Relaxed crystal structures

RhGaGe (F-43m), relaxed in PBEsol:
{"group": "F-43m", "cell": {"a": 5.853}, "sites": [["Rh", "4a", 0, 0, 0], ["Ga", "4c", 0.25, 0.25, 0.25], ["Ge", "4d", 0.75, 0.75, 0.75]]}

Ir2GaGe3 (P-4m2), relaxed in r2SCAN:
{"group": "P-4m2", "cell": {"a": 4.193, "c": 5.861}, "sites": [["Ir", "2g", 0, 0.5, 0.2568], ["Ga", "1a", 0, 0, 0], ["Ge", "1b", 0.5, 0.5, 0], ["Ge", "1c", 0.5, 0.5, 0.5], ["Ge", "1d", 0, 0, 0.5]]}

IrGaGe (Cm), relaxed in r2SCAN:
{"group": "Cm", "cell": {"a": 7.563, "b": 4.114, "c": 7.288, "beta": 119.03}, "sites": [["Ir", "2a", 0, 0, 0], ["Ir", "2a", 0.3853, 0, 0.4445], ["Ga", "2a", 0.0264, 0, 0.3656], ["Ga", "2a", 0.5926, 0, 0.8423], ["Ge", "2a", 0.3588, 0, 0.0837], ["Ge", "2a", 0.7972, 0, 0.604]]}

Ir2GaGe3 (Cm), relaxed in r2SCAN:
{"group": "Cm", "cell": {"a": 7.393, "b": 4.25, "c": 7.223, "beta": 118.55}, "sites": [["Ir", "2a", 0, 0, 0], ["Ir", "2a", 0.3966, 0, 0.4449], ["Ge", "2a", 0.0301, 0, 0.3638], ["Ga", "2a", 0.5937, 0, 0.8468], ["Ge", "2a", 0.3621, 0, 0.0741], ["Ge", "2a", 0.803, 0, 0.6034]]}

Ir4GaGe3 (Pm), relaxed in r2SCAN:
{"group": "Pm", "cell": {"a": 5.554, "b": 3.635, "c": 6.224, "beta": 89.81}, "sites": [["Ir", "1a", 0.005, 0, 0.2], ["Ir", "1a", 0.5097, 0, 0.271], ["Ir", "1b", 0.5007, 0.5, 0.7044], ["Ir", "1b", 0.998, 0.5, 0.785], ["Ga", "1a", 0.2024, 0, 0.5715], ["Ge", "1a", 0.7033, 0, 0.903], ["Ge", "1b", 0.3052, 0.5, 0.0755], ["Ge", "1b", 0.8124, 0.5, 0.4121]]}

BaGaGe (P3m1), relaxed in PBEsol:
{"group": "P3m1", "cell": {"a": 4.297, "c": 5.048}, "sites": [["Ba", "1a", 0, 0, 0], ["Ga", "1b", "1/3", "2/3", 0.537], ["Ge", "1c", "2/3", "1/3", 0.4687]]}

SrGaGe (P3m1), relaxed in PBEsol:
{"group": "P3m1", "cell": {"a": 4.233, "c": 4.688}, "sites": [["Sr", "1a", 0, 0, 0], ["Ga", "1b", "1/3", "2/3", 0.5509], ["Ge", "1c", "2/3", "1/3", 0.4544]]}

SrGaGe (P3m1), relaxed in r2SCAN:
{"group": "P3m1", "cell": {"a": 4.242, "c": 4.803}, "sites": [["Sr", "1a", 0, 0, 0], ["Ga", "1b", "1/3", "2/3", 0.552], ["Ge", "1c", "2/3", "1/3", 0.4522]]}

SrGaGe (P-6m2), relaxed in r2SCAN:
{"group": "P-6m2", "cell": {"a": 4.242, "c": 9.608}, "sites": [["Sr", "1a", 0, 0, 0], ["Sr", "1b", 0, 0, 0.5], ["Ga", "2h", "1/3", "2/3", 0.2836], ["Ge", "2i", "2/3", "1/3", 0.2243]]}
